Relaxed structures: Fm-3m Co(111) on Fm-3m Al(111)

4 cells of Co(111) on 3 of Al(111), with [1-10] along [1-21]; the film is strained by −1.6% and −1.6% in the plane and +1.8% along its normal. The learned potential PET-MAD placed the film on the substrate, for up to three pairs of terminations. DFT then relaxed up to 6 Å on each side of the interface, with the rest of the substrate held and the rest of the film rigid, and the same atoms of each slab alone.

The interface (Al18Co24), relaxed in r2SCAN+rVV10:
42
Lattice="0 4.8717 0 -4.219 -2.4359 0 0 0 38.4" pbc="T T F"
Al -1.408 0.803 7.293
Al -2.814 3.239 7.293
Al -0.002 3.239 7.293
Al -4.217 -0.816 9.611
Al -2.811 1.62 9.611
Al -1.405 4.056 9.611
Al -2.813 0 11.908
Al 0 0 11.908
Al -1.406 2.436 11.908
Al -2.813 -1.624 14.204
Al -1.406 0.812 14.204
Al 0 3.248 14.204
Al -1.421 -0.796 16.505
Al -2.834 1.624 16.506
Al -0.005 1.629 16.505
Al -2.824 0.004 18.78
Al -0.012 0.005 18.784
Al -1.425 2.452 18.76
Co -3.5 -1.248 20.852
Co -1.404 -0.015 20.853
Co -3.525 1.195 20.851
Co -1.399 2.406 21.049
Co -2.809 -0.021 22.865
Co -0.687 1.18 22.936
Co -2.824 2.413 22.935
Co -0.691 3.648 22.934
Co -4.213 -0.025 24.944
Co -2.107 1.192 24.944
Co -2.107 3.632 24.944
Co -4.215 2.41 24.971
Co -3.513 -1.243 26.984
Co -1.403 -0.025 26.984
Co -3.513 1.193 26.984
Co -1.403 2.411 26.984
Co -2.81 -0.025 29.043
Co -0.7 1.193 29.043
Co -2.81 2.411 29.043
Co -0.7 3.628 29.043
Co -4.216 -0.025 31.101
Co -2.107 1.193 31.101
Co -4.216 2.411 31.101
Co -2.107 3.629 31.101

The strained slab of Fm-3m Co(111) alone (Co24), relaxed in r2SCAN+rVV10:
24
Lattice="0 4.8717 0 -4.219 -2.4359 0 0 0 24" pbc="T T F"
Co -3.513 -1.243 6.981
Co -1.404 -0.025 6.981
Co -3.513 1.193 6.981
Co -1.404 2.41 6.981
Co -2.809 -0.024 8.948
Co -0.7 1.194 8.948
Co -2.809 2.412 8.948
Co -0.7 3.63 8.948
Co -4.215 -0.022 11.002
Co -2.105 1.196 11.002
Co -4.215 2.414 11.002
Co -2.105 3.632 11.002
Co -3.512 -1.242 13.029
Co -1.403 -0.024 13.029
Co -3.512 1.194 13.029
Co -1.403 2.412 13.029
Co -2.809 -0.024 15.088
Co -0.7 1.194 15.088
Co -2.809 2.412 15.088
Co -0.7 3.63 15.088
Co -4.216 -0.024 17.146
Co -2.106 1.194 17.146
Co -4.216 2.412 17.146
Co -2.106 3.63 17.146
